Relaxed structures from a DFT study of AlN (P63mc); wurtzite structure, in tension along [2-1-13]

They can include metastable forms, forms that only their symmetry keeps from distorting, and reference structures, such as a clean host or a free molecule. Many lattices were held, and may come from another functional.

The crystal (AlN), relaxed in r2SCAN with its tensile strain held at 1% and its other strains free:
{"group": "Cc", "cell": {"a": 3.109, "b": 5.367, "c": 5.006, "beta": 90.67}, "sites": [["Al", "4a", 0.0006, 0.3332, 0.4983], ["N", "4a", 0.4994, 0.1669, 0.3787]]}

The crystal (AlN), relaxed in r2SCAN with its tensile strain held at 2.5% and its other strains free:
{"group": "Cc", "cell": {"a": 3.114, "b": 5.354, "c": 5.051, "beta": 91.68}, "sites": [["Al", "4a", 0.0016, 0.3331, 0.4991], ["N", "4a", 0.4984, 0.1672, 0.3779]]}

The crystal (AlN), relaxed in r2SCAN with its tensile strain held at 5% and its other strains free:
{"group": "Cc", "cell": {"a": 3.122, "b": 5.335, "c": 5.128, "beta": 93.36}, "sites": [["Al", "4a", 0.4968, 0.167, 0.9997], ["N", "4a", 0.0032, 0.3325, 0.1233]]}

The crystal (AlN), relaxed in r2SCAN with its tensile strain held at 7.5% and its other strains free:
{"group": "Cc", "cell": {"a": 3.131, "b": 5.32, "c": 5.204, "beta": 95.04}, "sites": [["Al", "4a", 0.4952, 0.1673, 0.9986], ["N", "4a", 0.0048, 0.3328, 0.1244]]}

The crystal (AlN), relaxed in r2SCAN with its tensile strain held at 10% and its other strains free:
{"group": "Cc", "cell": {"a": 3.135, "b": 5.309, "c": 5.284, "beta": 96.72}, "sites": [["Al", "4a", 0.4937, 0.1673, 0.9976], ["N", "4a", 0.0063, 0.3333, 0.1254]]}

The crystal (AlN), relaxed in r2SCAN with its tensile strain held at 12.5% and its other strains free:
{"group": "Cc", "cell": {"a": 3.14, "b": 5.302, "c": 5.361, "beta": 98.42}, "sites": [["Al", "4a", 0.4921, 0.1676, 0.9969], ["N", "4a", 0.0079, 0.3344, 0.1261]]}

The crystal (AlN), relaxed in r2SCAN with its tensile strain held at 15% and its other strains free:
{"group": "Cc", "cell": {"a": 3.139, "b": 5.299, "c": 5.444, "beta": 100.1}, "sites": [["Al", "4a", 0.0094, 0.3322, 0.5039], ["N", "4a", 0.4906, 0.1641, 0.3731]]}

The crystal (AlN), relaxed in r2SCAN with its tensile strain held at 17.5% and its other strains free:
{"group": "Cc", "cell": {"a": 3.144, "b": 5.299, "c": 5.52, "beta": 101.87}, "sites": [["Al", "4a", 0.0112, 0.332, 0.5043], ["N", "4a", 0.4888, 0.1625, 0.3727]]}

The crystal (AlN), relaxed in r2SCAN with its tensile strain held at 20% and its other strains free:
{"group": "Cc", "cell": {"a": 3.138, "b": 5.302, "c": 5.605, "beta": 103.59}, "sites": [["Al", "4a", 0.4871, 0.1683, 0.9952], ["N", "4a", 0.0129, 0.3396, 0.1278]]}

The crystal (AlN), relaxed in r2SCAN with its tensile strain held at 22.5% and its other strains free:
{"group": "Cc", "cell": {"a": 3.132, "b": 5.309, "c": 5.685, "beta": 105.45}, "sites": [["Al", "4a", 0.0153, 0.3312, 0.505], ["N", "4a", 0.4847, 0.1579, 0.372]]}

The crystal (AlN), relaxed in r2SCAN with its tensile strain held at 26.25% and its other strains free:
{"group": "Cc", "cell": {"a": 3.087, "b": 5.331, "c": 5.64, "beta": 102.52}, "sites": [["Al", "4a", 0.2681, 0.0795, 0.9949], ["N", "4a", 0.3549, 0.4032, 0.1281]]}

The crystal (AlN), relaxed in r2SCAN with its tensile strain held at 25% and its other strains free:
{"group": "Cc", "cell": {"a": 3.101, "b": 5.321, "c": 5.665, "beta": 103.84}, "sites": [["Al", "4a", 0.2348, 0.08, 0.0053], ["N", "4a", 0.1422, 0.4047, 0.8717]]}

The crystal (AlN), relaxed in r2SCAN with its tensile strain held at 24.15% and its other strains free:
{"group": "Cc", "cell": {"a": 3.11, "b": 5.316, "c": 5.677, "beta": 104.68}, "sites": [["Al", "4a", 0.2364, 0.0803, 0.0054], ["N", "4a", 0.1406, 0.4057, 0.8716]]}

The crystal (AlN), relaxed in PBEsol with its tensile strain held at 1% and its other strains free:
{"group": "Cc", "cell": {"a": 3.118, "b": 5.383, "c": 5.015, "beta": 90.67}, "sites": [["Al", "4a", 0.4993, 0.1668, 0.0019], ["N", "4a", 0.0007, 0.333, 0.1211]]}

The crystal (AlN), relaxed in PBEsol with its tensile strain held at 2.5% and its other strains free:
{"group": "Cc", "cell": {"a": 3.123, "b": 5.368, "c": 5.061, "beta": 91.69}, "sites": [["Al", "4a", 0.4983, 0.1669, 0.001], ["N", "4a", 0.0017, 0.3327, 0.122]]}

The crystal (AlN), relaxed in PBEsol with its tensile strain held at 5% and its other strains free:
{"group": "Cc", "cell": {"a": 3.13, "b": 5.348, "c": 5.137, "beta": 93.39}, "sites": [["Al", "4a", 0.0035, 0.3329, 0.5004], ["N", "4a", 0.4965, 0.1675, 0.3766]]}

The crystal (AlN), relaxed in PBEsol with its tensile strain held at 7.5% and its other strains free:
{"group": "Cc", "cell": {"a": 3.136, "b": 5.332, "c": 5.213, "beta": 95.11}, "sites": [["Al", "4a", 0.4947, 0.1673, 0.9984], ["N", "4a", 0.0053, 0.3327, 0.1246]]}

The crystal (AlN), relaxed in PBEsol with its tensile strain held at 10% and its other strains free:
{"group": "Cc", "cell": {"a": 3.139, "b": 5.32, "c": 5.291, "beta": 96.83}, "sites": [["Al", "4a", 0.0071, 0.3325, 0.5027], ["N", "4a", 0.4929, 0.1666, 0.3743]]}

The crystal (AlN), relaxed in PBEsol with its tensile strain held at 12.5% and its other strains free:
{"group": "Cc", "cell": {"a": 3.14, "b": 5.313, "c": 5.371, "beta": 98.55}, "sites": [["Al", "4a", 0.0089, 0.3322, 0.5038], ["N", "4a", 0.4911, 0.1653, 0.3732]]}

The crystal (AlN), relaxed in PBEsol with its tensile strain held at 15% and its other strains free:
{"group": "Cc", "cell": {"a": 3.14, "b": 5.309, "c": 5.448, "beta": 100.35}, "sites": [["Al", "4a", 0.0108, 0.3319, 0.5047], ["N", "4a", 0.4892, 0.1638, 0.3723]]}

The crystal (AlN), relaxed in PBEsol with its tensile strain held at 17.5% and its other strains free:
{"group": "Cc", "cell": {"a": 3.139, "b": 5.311, "c": 5.522, "beta": 102.23}, "sites": [["Al", "4a", 0.013, 0.3316, 0.5054], ["N", "4a", 0.487, 0.1618, 0.3716]]}

The crystal (AlN), relaxed in PBEsol with its tensile strain held at 20% and its other strains free:
{"group": "Cc", "cell": {"a": 3.129, "b": 5.315, "c": 5.603, "beta": 104.13}, "sites": [["Al", "4a", 0.0155, 0.3311, 0.5064], ["N", "4a", 0.4845, 0.1592, 0.3706]]}

The crystal (AlN), relaxed in PBEsol with its tensile strain held at 23.75% and its other strains free:
{"group": "Cc", "cell": {"a": 3.052, "b": 5.346, "c": 5.52, "beta": 102.71}, "sites": [["Al", "4a", 0.2334, 0.0796, 0.0114], ["N", "4a", 0.1436, 0.4012, 0.8656]]}

The crystal (AlN), relaxed in PBEsol with its tensile strain held at 23.13% and its other strains free:
{"group": "Cc", "cell": {"a": 3.086, "b": 5.333, "c": 5.603, "beta": 104.33}, "sites": [["Al", "4a", 0.2639, 0.08, 0.9911], ["N", "4a", 0.3591, 0.404, 0.1319]]}

The crystal (AlN), relaxed in PBEsol with its tensile strain held at 22.5% and its other strains free:
{"group": "Cc", "cell": {"a": 3.098, "b": 5.328, "c": 5.626, "beta": 105.13}, "sites": [["Al", "4a", 0.2627, 0.0803, 0.9916], ["N", "4a", 0.3603, 0.4051, 0.1314]]}

The crystal (AlN), relaxed in RPBE with its tensile strain held at 1% and its other strains free:
{"group": "Cc", "cell": {"a": 3.15, "b": 5.438, "c": 5.076, "beta": 90.67}, "sites": [["Al", "4a", 0.0006, 0.3333, 0.4983], ["N", "4a", 0.4994, 0.1669, 0.3787]]}

The crystal (AlN), relaxed in RPBE with its tensile strain held at 2.5% and its other strains free:
{"group": "Cc", "cell": {"a": 3.156, "b": 5.425, "c": 5.122, "beta": 91.67}, "sites": [["Al", "4a", 0.0016, 0.3331, 0.4991], ["N", "4a", 0.4984, 0.1672, 0.3779]]}

The crystal (AlN), relaxed in RPBE with its tensile strain held at 5% and its other strains free:
{"group": "Cc", "cell": {"a": 3.164, "b": 5.406, "c": 5.2, "beta": 93.35}, "sites": [["Al", "4a", 0.0031, 0.333, 0.5003], ["N", "4a", 0.4969, 0.1675, 0.3767]]}

The crystal (AlN), relaxed in RPBE with its tensile strain held at 7.5% and its other strains free:
{"group": "Cc", "cell": {"a": 3.172, "b": 5.391, "c": 5.278, "beta": 95.02}, "sites": [["Al", "4a", 0.4954, 0.1672, 0.9987], ["N", "4a", 0.0046, 0.3328, 0.1243]]}

The crystal (AlN), relaxed in RPBE with its tensile strain held at 10% and its other strains free:
{"group": "Cc", "cell": {"a": 3.178, "b": 5.38, "c": 5.357, "beta": 96.7}, "sites": [["Al", "4a", 0.4939, 0.1672, 0.9979], ["N", "4a", 0.0061, 0.3333, 0.1251]]}

The crystal (AlN), relaxed in RPBE with its tensile strain held at 12.5% and its other strains free:
{"group": "Cc", "cell": {"a": 3.181, "b": 5.373, "c": 5.439, "beta": 98.35}, "sites": [["Al", "4a", 0.0075, 0.3325, 0.5029], ["N", "4a", 0.4925, 0.1655, 0.3741]]}

The crystal (AlN), relaxed in RPBE with its tensile strain held at 15% and its other strains free:
{"group": "Cc", "cell": {"a": 3.185, "b": 5.37, "c": 5.519, "beta": 100.05}, "sites": [["Al", "4a", 0.491, 0.1676, 0.9966], ["N", "4a", 0.009, 0.3357, 0.1264]]}

The crystal (AlN), relaxed in RPBE with its tensile strain held at 17.5% and its other strains free:
{"group": "Cc", "cell": {"a": 3.185, "b": 5.37, "c": 5.603, "beta": 101.75}, "sites": [["Al", "4a", 0.0106, 0.3322, 0.5037], ["N", "4a", 0.4894, 0.1626, 0.3733]]}

The crystal (AlN), relaxed in RPBE with its tensile strain held at 20% and its other strains free:
{"group": "Cc", "cell": {"a": 3.183, "b": 5.374, "c": 5.687, "beta": 103.46}, "sites": [["Al", "4a", 0.0124, 0.3319, 0.5037], ["N", "4a", 0.4876, 0.1606, 0.3733]]}

The crystal (AlN), relaxed in RPBE with its tensile strain held at 25% and its other strains free:
{"group": "Cc", "cell": {"a": 3.145, "b": 5.391, "c": 5.816, "beta": 104.38}, "sites": [["Al", "4a", 0.2315, 0.0798, 0.0011], ["N", "4a", 0.1455, 0.4064, 0.8759]]}

The crystal (AlN), relaxed in RPBE with its tensile strain held at 22.5% and its other strains free:
{"group": "Cc", "cell": {"a": 3.17, "b": 5.38, "c": 5.785, "beta": 105.04}, "sites": [["Al", "4a", 0.0152, 0.3311, 0.5027], ["N", "4a", 0.4848, 0.1587, 0.3743]]}
